Relaxed structures: amorphous C65Si23N12 at 2.592 g/cm³

A learned potential made each cell by melting and quenching, and DFT then relaxed it at 0 K.

A cell of the glass, at a fixed density (65 C, 12 N and 23 Si atoms), relaxed in r2SCAN+rVV10:
100
Lattice="10.0717 0 0 0 10.0717 0 0 0 10.0717" pbc="T T T"
N 6.45 5.823 0.021
Si 6.284 1.676 0.08
C 1.209 0.818 0.374
C 1.485 7.092 0.528
Si 2.736 8.498 0.486
C 0.704 4.456 0.622
C 0.403 3.103 0.742
C 4.21 2.947 0.9
C 9.361 9.065 0.889
C 9.985 0.31 1.072
C 4.168 4.273 1.34
N 6.724 8.116 1.413
C 0.23 5.37 1.609
N 6.515 0.987 1.656
C 0.979 6.602 1.745
C 9.557 2.67 1.757
C 9.341 1.272 1.856
C 3.845 2.007 2.008
Si 2.239 1.001 2.13
Si 8.323 8.105 2.135
C 2.829 9.16 2.242
C 9.122 5.039 2.309
C 8.73 3.656 2.463
Si 5.437 7.837 2.548
Si 7.882 0.722 2.737
Si 5.125 0.946 2.67
C 8.333 6.172 2.892
C 4.23 9.359 2.866
Si 3.859 3.595 3.118
C 1.295 7.162 3.102
C 2.182 8.228 3.254
C 7.627 3.372 3.403
C 7.025 5.786 3.481
N 8.196 9.206 3.498
Si 1.89 2.708 3.884
C 6.864 4.439 3.926
C 6.073 6.785 3.872
C 7.354 1.987 4.027
C 3.929 9.245 4.284
C 5.832 1.579 4.366
C 0.861 6.565 4.372
C 2.822 8.425 4.513
Si 9.195 6.099 4.644
C 5.109 2.949 4.945
C 5.906 0.237 5.238
C 6.093 4.186 5.222
C 5.421 6.691 5.169
Si 8.359 8.896 5.225
C 5.036 9.256 5.171
C 2.824 2.03 5.42
N 9.122 4.556 5.391
Si 0.517 3.615 5.543
C 1.548 6.752 5.626
Si 8.162 1.552 5.653
C 9.991 1.78 5.677
N 8.283 7.193 5.689
C 2.639 7.645 5.696
C 5.327 5.37 5.833
C 5.04 7.877 5.819
C 7.143 0.001 6.034
C 4.049 2.565 5.97
C 0.824 0.9 6.17
C 2.096 1.454 6.435
Si 7.757 4.193 6.39
C 3.828 7.708 6.731
C 1.256 5.999 6.915
Si 9.982 9.53 6.851
N 7.921 2.613 6.992
C 1.373 4.577 7.033
C 4.787 5.291 7.128
C 3.972 2.393 7.376
Si 8.358 6.972 7.427
C 4.123 6.481 7.619
N 7.896 5.312 7.745
Si 6.458 9.568 7.744
C 2.636 1.684 7.814
C 10.016 7.902 7.913
Si 4.153 9.132 8.028
C 0.989 6.83 8.061
N 9.222 0.336 8.24
C 5.162 4.319 8.286
Si 8.098 1.739 8.447
C 4.661 2.991 8.433
C 1.456 4.024 8.353
C 2.861 0.362 8.555
N 7.386 8.111 8.571
C 1.66 2.614 8.693
N 6.81 0.692 8.884
Si 6.984 4.555 9.033
C 4.124 6.65 8.983
Si 9.111 8.936 9.189
C 1.27 6.331 9.358
C 1.279 4.917 9.474
N 7.51 2.971 9.613
C 4.329 8.009 9.575
C 2.127 10.015 9.641
C 4.652 2.328 9.751
C 1.09 2.192 9.902
Si 6.273 7.543 9.946
Si 4.764 5.247 9.988

A cell of the glass, at a fixed density (65 C, 12 N and 23 Si atoms), relaxed in r2SCAN+rVV10:
100
Lattice="10.0717 0 0 0 10.0717 0 0 0 10.0717" pbc="T T T"
C 1.551 9.894 0.142
C 6.481 3.502 0.268
C 0.394 9.122 0.333
C 6.573 8.813 0.426
C 6.075 1.075 0.505
Si 9.025 2.149 0.656
C 0.141 4.51 0.712
C 8.843 4.011 0.866
C 8.225 7.184 0.936
Si 5.69 6.035 1.11
C 2.332 0.282 1.249
Si 3.453 1.822 1.223
C 2.695 6.671 1.489
C 7.458 6.225 1.561
C 0.121 8.627 1.628
C 5.76 8.712 1.705
C 5.285 1.163 1.762
C 6.29 3.533 1.837
C 9.243 7.618 1.803
Si 1.495 4.02 2.023
C 2.264 5.665 2.063
N 9.259 1.518 2.238
C 5.361 4.623 2.212
C 5.404 7.446 2.191
C 5.106 9.834 2.352
N 2.808 2.791 2.518
Si 7.945 4.295 2.462
C 2.007 9.86 2.546
C 6.114 2.211 2.66
C 0.899 9.031 2.765
C 7.994 5.997 2.891
C 9.074 6.939 3.016
Si 7.818 1.577 3.27
Si 0.095 2.701 3.251
C 5.07 4.718 3.534
C 4.991 7.229 3.532
C 4.285 9.546 3.472
C 2.9 0.068 3.773
N 8.567 3.301 3.804
Si 2.763 1.963 4.036
C 0.468 8.627 4.099
C 4.946 5.956 4.232
C 9.614 7.543 4.169
C 4.531 8.355 4.216
Si 5.431 3.079 4.316
N 7.779 0.438 4.431
N 1.126 2.191 4.529
N 4.06 2.376 5.143
C 2.341 9.651 5.115
Si 8.182 4.331 5.273
Si 1.264 5.447 5.324
C 0.982 9.211 5.316
C 9.05 7.234 5.397
N 6.642 3.532 5.523
C 4.185 8.248 5.607
C 5.006 5.957 5.659
C 8.087 6.223 5.683
Si 8.087 0.828 5.958
C 9.839 4.178 6.094
C 3.167 9.101 6.101
Si 0.729 2.529 6.153
C 4.682 7.122 6.36
C 9.367 7.994 6.562
C 0.35 8.927 6.648
Si 5.815 4.554 6.682
C 9.47 1.547 6.817
Si 3.88 2.234 6.893
C 7.746 6.423 7.025
N 2.155 2.436 7.13
C 1.447 5.463 7.123
N 6.976 0.554 7.172
C 0.108 4.939 7.259
N 4.816 3.521 7.609
C 8.489 7.568 7.607
N 4.318 0.683 7.656
C 7.16 5.313 7.728
Si 3.124 9.513 7.92
Si 5.725 9.778 7.928
C 0.599 9.348 8.053
C 9.251 1.648 8.212
Si 5.122 7.414 8.159
C 9.471 5.037 8.519
C 1.678 0.09 8.745
Si 7.591 1.085 8.688
C 8.057 4.825 8.737
Si 1.839 2.08 8.813
Si 1.855 5.747 8.789
C 8.571 8.188 8.867
N 3.775 8.285 8.932
C 9.832 8.848 9.109
C 0.013 2.075 9.244
Si 4.714 3.909 9.306
C 4.887 5.936 9.5
C 0.362 5.106 9.563
C 6.355 10.022 9.747
C 3.249 2.822 9.801
Si 3.331 6.944 9.896
C 7.767 4.262 9.977
C 7.638 8.039 10.04
C 6.925 2.111 10.067

A cell of the glass, at a fixed density (65 C, 12 N and 23 Si atoms), relaxed in r2SCAN+rVV10:
100
Lattice="10.0717 0 0 0 10.0717 0 0 0 10.0717" pbc="T T T"
Si 2.155 1.709 0.065
C 1.396 7.122 0.14
C 2.837 7.048 0.196
Si 0.796 9.794 0.414
N 0.907 2.738 0.462
C 5.153 9.781 0.741
C 3.072 5.751 0.926
C 4.329 4.947 0.996
C 3.64 1.933 1.145
C 0.808 6.129 1.073
Si 3.891 8.38 1.144
C 9.527 5.766 1.302
C 4.815 1.026 1.355
C 6.038 1.897 1.484
C 6.373 9.281 1.477
C 4.176 3.497 1.686
C 1.98 5.446 1.706
C 5.206 7.203 1.654
C 5.269 5.847 1.836
C 6.375 7.963 1.878
C 5.616 3.156 2.015
C 7.412 10.064 2.037
C 7.2 1.344 2.172
C 1.51 9.551 2.297
C 3.701 0.878 2.391
C 6.452 5.332 2.436
C 3.024 9.476 2.357
C 6.606 3.95 2.502
C 7.474 7.446 2.572
C 7.562 6.084 2.723
C 8.541 9.547 2.748
C 3.261 3.69 2.845
C 2.174 4.514 2.823
C 8.999 5.598 2.793
C 8.008 2.075 3.023
C 7.873 3.459 2.974
C 8.473 8.234 3.145
C 9.008 4.189 3.249
C 9.546 0.295 3.324
C 0.9 10.07 3.419
C 3.602 1.418 3.75
C 9.151 1.553 3.673
C 9.782 6.41 3.829
C 3.45 2.769 3.961
C 0.06 3.652 3.954
C 1.299 4.532 4.102
C 9.252 7.671 4.221
Si 3.837 8.77 4.181
C 10.07 2.351 4.426
C 0.814 5.924 4.403
C 1.604 0.557 4.591
C 3.126 0.365 4.809
Si 6.379 8.921 5.124
C 0.96 1.599 5.275
C 3.206 3.339 5.257
C 2.091 4.138 5.34
C 3.385 7.251 5.382
C 9.318 8.272 5.506
C 8.292 9.249 5.746
Si 1.597 6.663 5.892
N 5.78 0.27 5.96
C 4.37 6.5 6.012
Si 6.251 6.647 6.079
Si 4.178 0.874 6.241
C 7.103 4.864 6.252
C 3.99 2.781 6.418
N 8.317 4.58 6.42
C 1.611 4.771 6.605
C 0.253 7.864 6.608
N 8.344 0.112 6.736
Si 6.923 1.195 6.879
Si 5.849 3.358 6.963
Si 0.965 1.531 7.151
Si 9.823 4.368 7.265
C 3.093 2.93 7.608
Si 3.839 5.603 7.641
C 2.551 4.318 7.744
Si 1.196 9.208 7.717
N 9.96 2.694 7.85
C 3.707 0.465 8.011
C 2.928 9.234 8.008
C 2.824 1.732 8.329
Si 9.597 7.292 8.316
Si 6.685 7.196 8.378
N 9.469 5.563 8.519
Si 3.637 7.68 8.554
N 5.318 8.209 8.631
N 8.107 8.152 8.583
Si 8.306 9.87 8.631
C 6.819 0.833 8.713
N 5.696 3.344 8.754
Si 5.278 9.926 8.978
Si 5.335 4.93 9.341
N 6.852 5.81 9.456
C 0.66 8.17 9.49
Si 9.674 2.374 9.598
N 9.442 0.569 9.696
Si 6.758 2.389 9.724
N 8.227 3.327 9.916
Si 8.437 5.108 9.876

A cell of the glass, at a fixed density (65 C, 12 N and 23 Si atoms), relaxed in r2SCAN+rVV10:
100
Lattice="10.0717 0 0 0 10.0717 0 0 0 10.0717" pbc="T T T"
C 0.013 6.43 0.122
Si 7.286 0.065 0.355
C 6.797 4.811 0.46
C 4.365 4.892 0.524
C 8.976 0.918 0.571
C 4.062 1.135 0.607
Si 0.652 0.356 0.928
C 7.953 5.475 0.86
C 2.421 6.157 0.896
C 1.323 2.182 0.962
C 5.614 4.864 1.205
C 3.126 5.051 1.292
C 0.189 6.941 1.444
Si 2.92 2.12 1.843
C 1.541 6.969 1.754
Si 8.869 2.295 1.865
C 0.495 3.057 1.873
C 6.683 9.297 1.917
N 4.066 8.648 1.991
C 8.033 6.173 2.148
Si 4.898 0.228 2.17
C 9.027 7.184 2.26
C 2.747 4.055 2.404
Si 5.57 7.94 2.458
C 5.744 5.23 2.58
Si 2.508 8.24 2.631
C 1.406 9.835 2.62
C 1.196 3.885 2.713
C 7.817 9.347 2.909
C 8.848 8.428 3.031
C 2.413 0.811 3.061
N 7.902 2.291 3.149
C 6.993 5.763 3.122
C 3.468 4.415 3.647
C 4.835 4.873 3.617
C 5.158 1.062 3.864
Si 7.855 0.837 3.998
Si 0.153 9.272 3.996
N 5.5 8.019 4.147
N 2.774 7.536 4.208
Si 3.473 0.794 4.413
Si 0.908 4.284 4.552
C 6.877 5.575 4.629
N 9.452 0.541 4.762
C 2.745 4.405 4.801
C 5.505 4.993 4.813
C 6.159 0.837 4.899
Si 4.07 8.157 5.113
Si 1.326 7.527 5.171
C 0.383 5.932 5.319
Si 6.408 7.44 5.466
N 3.436 9.671 5.634
N 0.11 3.149 5.69
C 7.767 5.393 5.816
C 4.873 4.589 6.029
Si 0.019 1.437 6.093
C 3.388 4.579 6.113
C 9.125 6.075 6.172
C 7.79 8.296 6.216
C 5.955 0.614 6.298
N 4.963 7.464 6.445
C 8.909 7.591 6.581
C 1.672 6.439 6.688
C 7.105 4.771 6.906
Si 4.222 0.297 7.01
C 1.497 0.893 7.115
C 5.725 4.418 7.06
Si 0.576 3.935 7.162
C 2.79 5.529 7.201
Si 7.393 9.842 7.173
C 2.512 4.008 7.279
C 9.984 7.981 7.434
C 9.711 5.565 7.503
C 8.973 0.749 7.569
C 2.728 1.38 7.785
C 0.641 6.691 7.764
Si 0.426 9.679 7.995
Si 4.68 7.653 8.125
C 3.059 2.931 8.247
C 7.619 4.742 8.217
N 3.909 9.181 8.296
C 5.349 4.115 8.497
C 3.489 6.061 8.535
N 0.172 3.025 8.611
C 8.742 5.354 8.575
C 4.467 2.897 8.814
C 6.866 9.029 8.9
Si 8.898 1.928 8.989
N 6.08 8.029 9.111
C 6.736 4.106 9.203
C 4.391 5.059 9.2
C 1.076 6.585 9.174
Si 2.994 0.14 9.316
C 7.257 2.684 9.431
Si 1.611 2.772 9.405
C 2.378 6.428 9.522
N 1.328 9.69 9.586
C 4.936 1.95 9.747
C 6.368 1.726 9.855
C 8.953 5.721 9.917

A cell of the glass, at a fixed density (65 C, 12 N and 23 Si atoms), relaxed in r2SCAN+rVV10:
100
Lattice="10.0717 0 0 0 10.0717 0 0 0 10.0717" pbc="T T T"
Si 0.741 2.681 0.08
Si 0.848 6.033 0.062
Si 6.242 9.005 0.063
Si 5.138 1.249 0.21
N 0.171 4.348 0.171
Si 3.105 5.992 0.205
C 0.222 10.055 0.157
Si 5.967 4.504 0.347
C 8.095 1.346 0.37
C 9.318 8.947 0.451
Si 3.735 3.764 0.835
N 7.508 3.917 0.876
Si 2.85 9.253 0.912
C 1.223 0.247 1.336
N 4.166 0.204 1.293
C 1.677 1.779 1.386
C 3.162 7.49 1.634
N 5.626 2.093 1.738
C 5.674 8.298 1.707
C 8.839 8.775 1.711
Si 7.339 2.376 1.787
C 2.813 2.377 1.868
C 0.837 6.577 1.905
C 4.523 7.565 2.188
C 8.057 7.657 2.155
C 2.154 6.725 2.425
C 6.722 7.825 2.474
Si 4.282 1.425 2.571
C 0.648 9.892 2.649
C 9.924 6.072 2.823
C 8.575 6.519 2.807
C 9.395 9.397 2.872
N 7.846 2.13 3.295
C 4.887 6.759 3.259
C 2.589 5.886 3.496
C 7.56 5.988 3.647
C 6.331 6.982 3.644
C 1.486 9.922 3.709
C 0.22 5.096 3.8
C 3.995 5.87 3.843
C 1.677 4.89 3.995
C 8.819 9.181 4.182
N 4.187 1.182 4.303
C 7.859 4.877 4.397
C 9.246 4.419 4.484
C 2.29 3.779 4.581
C 4.56 4.822 4.608
C 7.381 9.087 4.625
Si 2.511 0.929 4.714
C 6.358 8.051 4.771
Si 7.692 1.74 4.866
C 3.706 3.777 4.859
C 0.945 9.615 4.956
C 1.553 2.566 5.079
Si 6.298 4.535 5.347
C 9.689 9.344 5.279
C 7.049 0.098 5.419
Si 9.682 2.792 5.362
Si 4.524 2.32 5.625
C 5.413 8.486 5.756
N 6.24 2.782 5.895
C 1.781 9.975 6.049
C 2.943 7.494 6.264
C 5.978 9.743 6.281
N 9.187 6.283 6.38
C 4.179 7.975 6.421
C 1.966 2.582 6.517
N 1.811 7.09 6.471
N 6.483 5.436 6.812
C 9.671 9.321 6.772
C 3.303 2.335 7.003
Si 0.136 7.35 7.048
C 9.652 2.63 7.235
C 0.989 9.768 7.163
Si 8.218 5.366 7.312
C 1.048 2.721 7.553
C 6.059 10.069 7.643
Si 6.788 2.744 7.695
Si 8.999 0.867 7.831
C 8.496 3.524 7.852
Si 5.338 5.265 8.071
C 7.084 0.933 8.181
Si 4.068 8.241 8.307
C 3.184 2.427 8.405
C 1.81 2.603 8.739
C 5.297 9.474 8.668
C 5.465 3.545 8.775
C 0.352 7.476 8.916
Si 1.218 9.172 8.859
N 8.311 5.747 8.984
C 4.381 6.534 9.049
C 4.287 2.684 9.345
N 2.822 8.987 9.276
C 8.1 6.999 9.511
C 5.815 6.288 9.626
C 9.174 7.873 9.586
C 6.973 0.902 9.71
C 9.431 1.257 9.744
Si 8.642 4.24 9.655
C 6.784 7.318 9.711
